Relaxed surfaces of Nb5Se8 (P63/mmc)

Miller indices refer to the conventional cell with roughly a = 6.9 Å, c = 13.1 Å. A slab's termination, or an adsorbate's site, needn't be the most stable one. Unless it was free, the lattice is the bulk crystal's, which may come from another functional.

A (0001) slab (20 Nb and 32 Se atoms, net moment 8.1 μB), relaxed in r2SCAN:
52
Lattice="6.9778 0 0 0 12.0859 0 0 0 28.0055" pbc="T T F"
Nb 0 12.057 7.631
Se 1.781 1.048 9.041
Se 5.197 1.048 9.041
Se 0 4.051 9.003
Se 3.489 10.059 8.952
Se 3.489 4.064 9.055
Se 1.745 7.04 9.06
Se 5.233 7.04 9.06
Se 0 9.99 9.053
Nb 1.703 3.087 10.704
Nb 5.275 3.087 10.704
Nb 0 5.987 10.711
Nb 3.489 6.057 10.709
Nb 1.861 9.082 10.694
Nb 5.117 9.082 10.694
Nb 3.489 11.978 10.69
Nb 0 12.073 10.686
Se 1.764 1.017 12.332
Se 5.213 1.017 12.332
Se 0 10.035 12.324
Se 0 4.027 12.402
Se 3.489 4.022 12.374
Se 1.728 7.064 12.367
Se 5.25 7.064 12.367
Se 3.489 10.081 12.421
Nb 3.489 6.059 14.017
Nb 0 12.07 13.989
Se 0 2.021 15.632
Se 3.489 2.016 15.603
Se 0 8.048 15.584
Se 1.761 11.065 15.638
Se 5.217 11.065 15.638
Se 1.724 5.026 15.674
Se 5.253 5.026 15.674
Se 3.489 8.094 15.681
Nb 3.489 0.056 17.295
Nb 1.786 2.956 17.302
Nb 5.192 2.956 17.302
Nb 3.489 6.055 17.319
Nb 0 6.151 17.315
Nb 1.628 9.047 17.312
Nb 5.35 9.047 17.312
Nb 0 12.072 17.296
Se 1.744 11.088 18.946
Se 5.233 11.088 18.946
Se 0 1.979 18.951
Se 3.489 1.992 19.003
Se 1.708 4.995 18.965
Se 5.27 4.995 18.965
Se 3.489 8.139 18.952
Se 0 8.07 19.053
Nb 3.489 6.071 20.375

A (0001) slab with H added as an adsorbate (1 H, 20 Nb and 32 Se atoms, net moment 7.9 μB), relaxed in r2SCAN with the first 27 atoms held:
53
Lattice="6.9778 0 0 0 12.0859 0 0 0 28.0055" pbc="T T F"
Nb 0 12.057 6.381
Se 3.489 10.059 7.702
Se 1.781 1.048 7.791
Se 5.197 1.048 7.791
Se 0 4.051 7.753
Se 3.489 4.064 7.805
Se 1.745 7.04 7.81
Se 5.233 7.04 7.81
Se 0 9.99 7.803
Nb 1.861 9.082 9.444
Nb 5.117 9.082 9.444
Nb 3.489 11.978 9.44
Nb 0 12.073 9.436
Nb 1.703 3.087 9.454
Nb 5.275 3.087 9.454
Nb 0 5.987 9.461
Nb 3.489 6.057 9.459
Se 1.764 1.017 11.082
Se 5.213 1.017 11.082
Se 3.489 4.022 11.124
Se 1.728 7.064 11.117
Se 5.25 7.064 11.117
Se 0 10.035 11.074
Se 0 4.027 11.152
Se 3.489 10.081 11.171
Nb 0 12.07 12.739
Nb 3.489 6.059 12.767
Se 3.489 2.011 14.344
Se 0 8.051 14.324
Se 0 2.016 14.381
Se 1.715 5.019 14.392
Se 5.263 5.018 14.392
Se 3.489 8.101 14.409
Se 1.758 11.066 14.388
Se 5.219 11.066 14.388
Nb 3.489 0.061 16.043
Nb 1.795 2.968 16.038
Nb 5.183 2.967 16.038
Nb 3.489 6.044 16.004
Nb 0 6.145 16.045
Nb 0 12.071 16.048
Nb 1.632 9.035 16.051
Nb 5.345 9.035 16.052
Se 0 1.997 17.687
Se 3.489 2.001 17.74
Se 1.74 5.027 17.701
Se 5.239 5.025 17.703
Se 3.488 8.08 17.695
Se 1.748 11.076 17.689
Se 5.229 11.075 17.689
Se 0 8.061 17.781
Nb 3.49 6.06 19.241
H 3.486 6.067 21.046
